Relaxed surfaces of SiCu2Zn3S6 (P31m)

Miller indices refer to the conventional cell with roughly a = 6.5 Å, c = 6.2 Å. A slab's termination, or an adsorbate's site, needn't be the most stable one. Unless it was free, the lattice is the bulk crystal's, which may come from another functional.

A (10-10) slab with CO added as an adsorbate (1 C, 4 Cu, 1 O, 12 S, 2 Si and 6 Zn atoms), relaxed in r2SCAN with the first 12 atoms held:
26
Lattice="6.1532 0 0 0 6.4647 0 0 0 23.5122" pbc="T T F"
S 3.851 3.144 5.567
S 0.749 5.445 5.991
Zn 2.976 5.032 6.261
Cu 5.875 3.448 6.416
Zn 3.172 2.232 7.529
Si 0.141 0.002 7.742
S 4.078 0.031 7.72
S 0.802 2.034 7.758
S 3.845 3.265 9.497
Cu 6.121 3.281 9.538
S 0.739 5.472 9.538
Zn 3.095 5.416 9.663
Zn 3.089 2.187 11.348
S 3.836 0.035 11.515
Cu 6.114 0.049 11.462
S 0.732 2.249 11.488
Si 0.132 3.243 13.282
S 4.067 3.267 13.29
S 0.738 5.295 13.289
Zn 3.12 5.466 13.459
Zn 2.966 1.804 14.723
S 0.75 2.226 15.033
Cu 6.1 6.431 15.253
S 3.822 6.377 15.413
C 0.698 5.725 16.774
O 1.037 5.263 17.753

A (10-10) slab with CO added as an adsorbate (1 C, 4 Cu, 1 O, 12 S, 2 Si and 6 Zn atoms), relaxed in r2SCAN with the first 12 atoms held:
26
Lattice="6.1532 0 0 0 6.4647 0 0 0 23.5122" pbc="T T F"
S 3.851 3.144 5.567
S 0.749 5.445 5.991
Zn 2.976 5.032 6.261
Cu 5.875 3.448 6.416
Zn 3.172 2.232 7.529
Si 0.141 0.002 7.742
S 4.078 0.031 7.72
S 0.802 2.034 7.758
S 3.845 3.265 9.497
Cu 6.121 3.281 9.538
S 0.739 5.472 9.538
Zn 3.095 5.416 9.663
Zn 3.095 2.188 11.358
S 3.85 0.04 11.507
Cu 6.126 0.056 11.473
S 0.74 2.247 11.478
Si 0.134 3.243 13.268
S 4.074 3.269 13.281
S 0.794 5.278 13.265
Zn 3.161 5.492 13.461
Cu 5.849 0.222 14.607
Zn 3.062 1.976 14.987
S 0.737 2.213 15.019
S 3.818 6.38 15.438
C 3.67 3.093 16.754
O 3.982 3.401 17.787

A (10-10) slab (4 Cu, 12 S, 2 Si and 6 Zn atoms), relaxed in r2SCAN with the first 12 atoms held:
24
Lattice="6.1532 0 0 0 6.4647 0 0 0 23.5122" pbc="T T F"
S 3.851 3.144 5.567
S 0.749 5.445 5.991
Zn 2.976 5.032 6.261
Cu 5.875 3.448 6.416
Zn 3.172 2.232 7.529
Si 0.141 0.002 7.742
S 4.078 0.031 7.72
S 0.802 2.034 7.758
S 3.845 3.265 9.497
Cu 6.121 3.281 9.538
S 0.739 5.472 9.538
Zn 3.095 5.416 9.663
Zn 3.099 2.185 11.351
S 3.848 0.032 11.515
Cu 6.125 0.046 11.483
S 0.743 2.237 11.471
Si 0.148 3.232 13.266
S 4.084 3.263 13.291
S 0.808 5.265 13.257
Zn 3.18 5.465 13.486
Cu 5.875 0.221 14.592
Zn 2.986 1.803 14.753
S 0.755 2.21 15.017
S 3.855 6.377 15.447
